Relaxed structures from a DFT study of Cu on Sn's site in SnO2 (P42/mnm)

They can include metastable forms and reference structures, such as a clean host or a free molecule. Learned potentials proposed many of the starting structures, and made any amorphous part.

A periodic cell (CuO80Sn39, charge +1, net moment 4 μB), relaxed in HSEsol:
120
Lattice="9.4363 -4.7181 -6.3447 -4.7181 -9.4363 6.3447 -9.4363 4.7181 -6.3447" pbc="T T T"
O 0.919 -0.916 -11.146
O -3.228 1.419 -9.55
O 1.44 -3.274 -9.517
O -1.433 -1.411 -9.533
Sn 0.089 -0.085 -9.5
O -3.808 -5.634 -7.926
O -0.91 -3.794 -7.931
O 3.834 -3.806 -7.93
Sn -2.351 -2.352 -7.932
Sn 2.38 -2.388 -7.927
O -3.789 -0.912 -7.93
O 0.945 -0.942 -7.899
O -5.61 0.92 -7.943
O -3.361 -8.018 -6.344
O -1.464 -6.172 -6.344
O 3.276 -6.172 -6.344
Sn -4.705 -4.706 -6.344
Sn -0.006 -4.724 -6.344
Sn 4.727 -4.742 -6.344
O -3.268 -3.265 -6.344
O 1.468 -3.308 -6.344
O 6.183 -3.277 -6.344
O -6.161 -1.442 -6.345
O -1.435 -1.438 -6.345
Sn -4.714 0.005 -6.344
O -7.966 1.409 -6.344
O -3.241 1.429 -6.344
Cu -9.345 4.625 -6.344
O -5.599 -8.552 -4.866
O -0.927 -8.535 -4.78
O 3.798 -8.527 -4.753
Sn -2.381 -7.101 -4.778
Sn 2.352 -7.083 -4.758
Sn 7.113 -7.064 -4.774
Sn -7.151 -6.995 -4.768
O -3.807 -5.634 -4.763
O 0.906 -5.643 -4.761
O 5.656 -5.633 -4.762
O -5.641 -3.806 -4.762
O -0.91 -3.794 -4.758
O 3.834 -3.806 -4.759
Sn -7.081 -2.357 -4.758
Sn -2.351 -2.352 -4.757
Sn 2.38 -2.388 -4.762
O -8.53 -0.926 -4.752
O -3.789 -0.912 -4.759
O 0.944 -0.942 -4.79
Sn -7.075 2.351 -4.767
O -5.611 0.92 -4.747
O -1.458 -10.873 -3.174
Sn -0.024 -9.42 -3.188
Sn 4.731 -9.419 -3.166
O -3.315 -7.988 -3.192
O 1.435 -7.995 -3.171
O 6.18 -7.976 -3.18
O -6.134 -6.19 -3.206
O -1.464 -6.17 -3.19
O 3.277 -6.168 -3.175
Sn -9.46 -4.701 -3.157
Sn -4.705 -4.701 -3.178
Sn -0.006 -4.729 -3.175
Sn 4.73 -4.735 -3.173
O -8.001 -3.277 -3.173
O -3.256 -3.257 -3.164
O 1.44 -3.274 -3.172
O -10.901 -1.452 -3.154
O -6.159 -1.45 -3.169
O -1.433 -1.411 -3.156
Sn 0.089 -0.085 -3.189
Sn -9.443 -0.011 -3.169
Sn -4.706 -0.017 -3.171
O -3.229 1.419 -3.138
Sn 2.285 -11.713 -1.576
O 0.871 -10.31 -1.577
O -5.604 -8.543 -1.62
O -0.955 -8.506 -1.605
O 3.796 -8.525 -1.583
Sn -7.049 -7.095 -1.595
Sn -2.378 -7.056 -1.592
Sn 2.355 -7.075 -1.586
O -8.503 -5.65 -1.605
O -3.811 -5.622 -1.589
O 0.906 -5.644 -1.592
O -10.363 -3.817 -1.564
O -5.639 -3.809 -1.592
O -0.906 -3.803 -1.585
Sn -11.817 -2.383 -1.566
Sn -7.084 -2.365 -1.586
Sn 2.361 -2.367 -1.577
Sn -2.324 -2.346 -1.57
O -8.531 -0.925 -1.583
O -3.78 -0.915 -1.582
O 0.918 -0.916 -1.543
O -1.43 -10.891 0
O 3.275 -10.885 0
Sn -4.72 -9.427 0
Sn -0.062 -9.382 0
O -3.283 -7.982 0
O 1.426 -7.986 0
O -10.847 -6.195 0
O -6.139 -6.181 0
O -1.451 -6.158 0
Sn -9.415 -4.751 0
Sn -4.72 -4.704 0
Sn 0.006 -4.726 0
O -7.989 -3.291 0
O -3.257 -3.261 0
O -1.403 -1.375 0
O 0.871 -10.311 1.578
O -5.604 -8.543 1.621
O -0.955 -8.506 1.605
Sn -7.049 -7.095 1.595
Sn -2.378 -7.056 1.592
O -8.502 -5.649 1.605
O -3.811 -5.622 1.59
O -0.906 -3.803 1.586
O -1.458 -10.873 3.174
O -3.315 -7.989 3.193
O -6.134 -6.19 3.207
O -5.599 -8.552 4.866

A periodic cell (CuO80Sn39, net moment 3 μB), relaxed in HSEsol:
120
Lattice="9.4363 -4.7181 -6.3447 -4.7181 -9.4363 6.3447 -9.4363 4.7181 -6.3447" pbc="T T T"
O 0.893 -0.895 -11.165
Sn -0.003 -0.001 -9.573
O 1.424 -3.261 -9.524
O -1.459 -1.45 -9.518
O -3.264 1.43 -9.524
O -3.804 -5.638 -7.929
O -0.923 -3.799 -7.929
O 3.787 -3.807 -7.938
Sn 2.343 -2.35 -7.935
Sn -2.364 -2.348 -7.917
O -3.815 -0.91 -7.926
O 0.903 -0.91 -7.947
O -5.648 0.931 -7.937
Cu -4.632 -9.352 -6.344
O -3.278 -8.009 -6.344
O -1.448 -6.172 -6.344
O 3.279 -6.164 -6.345
Sn -4.719 -4.725 -6.344
Sn -0.008 -4.723 -6.344
Sn 4.696 -4.701 -6.345
O -3.28 -3.273 -6.344
O 1.435 -3.274 -6.344
O 6.137 -3.27 -6.344
O -6.176 -1.434 -6.345
O -1.444 -1.435 -6.345
Sn -4.742 0.021 -6.345
O -7.986 1.423 -6.344
O -3.273 1.438 -6.344
O -5.614 -8.542 -4.821
O -0.901 -8.524 -4.754
O 3.82 -8.514 -4.761
Sn -7.05 -7.108 -4.771
Sn -2.372 -7.102 -4.765
Sn 2.358 -7.078 -4.758
O -3.804 -5.638 -4.76
O 0.917 -5.629 -4.758
O 5.657 -5.623 -4.776
O -5.634 -3.803 -4.759
O -0.923 -3.799 -4.76
O 3.787 -3.807 -4.751
Sn -7.076 -2.362 -4.757
Sn 2.343 -2.35 -4.754
Sn -2.364 -2.348 -4.772
O -3.815 -0.91 -4.763
O -5.649 0.931 -4.752
Sn -7.105 2.391 -4.769
Sn 7.04 -7.105 -4.707
O -8.53 -0.918 -4.748
O 0.902 -0.91 -4.742
O -1.453 -10.875 -3.174
Sn 4.709 -9.454 -3.166
Sn 0.009 -9.449 -3.169
O -3.273 -7.992 -3.167
O 1.452 -7.998 -3.173
O -6.154 -6.179 -3.174
O -1.448 -6.156 -3.177
O 3.282 -6.164 -3.176
Sn -9.427 -4.731 -3.175
Sn -4.728 -4.736 -3.178
Sn -0.007 -4.713 -3.176
Sn 4.713 -4.707 -3.167
O -7.984 -3.28 -3.171
O -3.292 -3.284 -3.2
O 1.424 -3.261 -3.165
O -10.885 -1.438 -3.168
O -6.154 -1.446 -3.168
O -1.459 -1.45 -3.171
Sn -9.444 0.005 -3.168
Sn -4.724 0.011 -3.177
O -3.264 1.43 -3.165
O 6.145 -8.003 -3.145
Sn -0.003 -0.001 -3.115
Sn 2.387 -11.826 -1.573
O 0.928 -10.37 -1.59
O -5.631 -8.531 -1.603
O -0.903 -8.527 -1.582
O 3.802 -8.521 -1.586
Sn -7.072 -7.092 -1.588
Sn -2.349 -7.084 -1.589
Sn 2.36 -7.08 -1.587
O -8.506 -5.639 -1.587
O -3.782 -5.616 -1.583
O 0.906 -5.636 -1.596
O -10.337 -3.806 -1.59
O -5.616 -3.796 -1.583
O -0.915 -3.77 -1.566
Sn -11.809 -2.384 -1.579
Sn -7.078 -2.36 -1.586
Sn -2.397 -2.386 -1.637
Sn 2.331 -2.328 -1.575
O -8.519 -0.911 -1.586
O -3.78 -0.905 -1.569
O 0.893 -0.895 -1.524
O -1.448 -10.884 0
O 3.258 -10.86 0
Sn 0.017 -9.458 0
Sn -4.714 -9.429 0
O -3.271 -7.986 0
O 1.443 -7.991 0
O -10.855 -6.177 0
O -6.149 -6.174 0
O -1.44 -6.157 0
Sn -9.432 -4.725 0
Sn -4.715 -4.724 0
Sn 0.013 -4.731 0
O -7.985 -3.279 0
O -3.248 -3.239 0
O -1.36 -1.353 0
O 0.927 -10.37 1.591
O -5.631 -8.531 1.604
O -0.903 -8.526 1.583
Sn -7.072 -7.092 1.588
Sn -2.349 -7.084 1.589
O -8.506 -5.639 1.587
O -3.782 -5.616 1.584
O -0.915 -3.771 1.567
O -1.454 -10.875 3.174
O -3.273 -7.992 3.168
O -6.154 -6.179 3.174
O -5.613 -8.542 4.822

A periodic cell (CuO80Sn39, charge -1, net moment 2 μB), relaxed in HSEsol:
120
Lattice="9.4363 -4.7181 -6.3447 -4.7181 -9.4363 6.3447 -9.4363 4.7181 -6.3447" pbc="T T T"
O 0.895 -0.9 -11.152
Sn 0 0 -9.573
O 1.425 -3.274 -9.52
O -1.447 -1.437 -9.506
O -3.266 1.443 -9.517
O -3.797 -5.626 -7.932
O -0.929 -3.805 -7.928
O 3.785 -3.8 -7.931
Sn -2.37 -2.351 -7.934
Sn 2.34 -2.357 -7.933
O -3.818 -0.906 -7.925
O 0.906 -0.912 -7.943
O -5.65 0.935 -7.937
O -3.309 -8.03 -6.344
O -1.453 -6.184 -6.344
O 3.273 -6.159 -6.345
Sn -4.717 -4.72 -6.344
Sn -0.02 -4.728 -6.344
Sn 4.716 -4.708 -6.344
O -3.28 -3.269 -6.344
O 1.425 -3.276 -6.344
O 6.136 -3.252 -6.344
O -6.173 -1.432 -6.345
O -1.451 -1.441 -6.345
Sn -4.738 0.029 -6.344
Sn 0 0 -6.344
O -7.978 1.413 -6.344
O -3.267 1.448 -6.344
O -5.614 -8.536 -4.807
O -0.908 -8.534 -4.755
O 3.805 -8.52 -4.761
Sn -7.039 -7.108 -4.768
Sn -2.395 -7.123 -4.776
Sn 2.359 -7.077 -4.759
Sn 7.113 -7.031 -4.776
O -3.797 -5.626 -4.757
O 0.912 -5.634 -4.76
O 5.625 -5.62 -4.755
O -5.621 -3.788 -4.755
O -0.929 -3.805 -4.761
O 3.785 -3.8 -4.758
Sn -7.077 -2.359 -4.758
Sn -2.37 -2.351 -4.755
Sn 2.34 -2.357 -4.756
O -8.534 -0.929 -4.755
O -3.818 -0.906 -4.764
O -5.65 0.934 -4.752
Sn -7.116 2.391 -4.768
O 0.906 -0.912 -4.746
O -1.453 -10.879 -3.172
Sn 0.008 -9.451 -3.17
Sn 4.734 -9.428 -3.175
O -3.272 -7.999 -3.161
O 1.448 -7.998 -3.173
O 6.168 -7.975 -3.19
O -6.144 -6.162 -3.176
O -1.45 -6.179 -3.19
O 3.269 -6.156 -3.173
Sn -9.429 -4.733 -3.175
Sn -4.702 -4.71 -3.17
Sn -0.016 -4.726 -3.175
Sn 4.71 -4.703 -3.17
O -7.988 -3.28 -3.171
O -3.268 -3.257 -3.154
O 1.425 -3.274 -3.169
O -10.887 -1.461 -3.154
O -6.167 -1.438 -3.171
O -1.447 -1.437 -3.183
Sn -9.453 -0.008 -3.17
Sn -4.726 0.015 -3.175
O -3.266 1.443 -3.172
Sn 0 0 -3.116
Sn 2.397 -11.826 -1.577
O 0.931 -10.37 -1.592
O -5.625 -8.524 -1.599
O -0.901 -8.53 -1.58
O 3.815 -8.507 -1.59
Sn -7.058 -7.079 -1.589
Sn -2.348 -7.084 -1.589
Sn 2.359 -7.077 -1.586
O -8.504 -5.635 -1.586
O -3.789 -5.63 -1.583
O 0.903 -5.647 -1.589
O -10.344 -3.815 -1.589
O -5.631 -3.802 -1.584
O -0.922 -3.809 -1.587
Sn -11.831 -2.405 -1.568
Sn -7.077 -2.359 -1.586
Sn -2.324 -2.313 -1.568
Sn 2.32 -2.328 -1.577
O -8.524 -0.916 -1.584
O -3.811 -0.902 -1.589
O 0.895 -0.9 -1.537
O -1.451 -10.884 0
O 3.26 -10.849 0
Sn 0.019 -9.464 0
O -3.267 -7.995 0
O 1.454 -8.004 0
O -10.855 -6.184 0
O -6.143 -6.16 0
O -1.439 -6.167 0
Sn -9.435 -4.728 0
Sn -4.698 -4.707 0
Sn -0.002 -4.716 0
O -7.992 -3.276 0
O -3.265 -3.251 0
O -1.41 -1.405 0
Cu 0 0 0
O 0.931 -10.37 1.593
O -5.625 -8.524 1.599
O -0.901 -8.53 1.581
Sn -7.058 -7.079 1.589
Sn -2.348 -7.084 1.59
O -8.504 -5.635 1.587
O -3.789 -5.63 1.584
O -0.922 -3.809 1.587
O -1.453 -10.878 3.172
O -3.272 -7.999 3.162
O -6.144 -6.162 3.176
O -5.614 -8.536 4.808
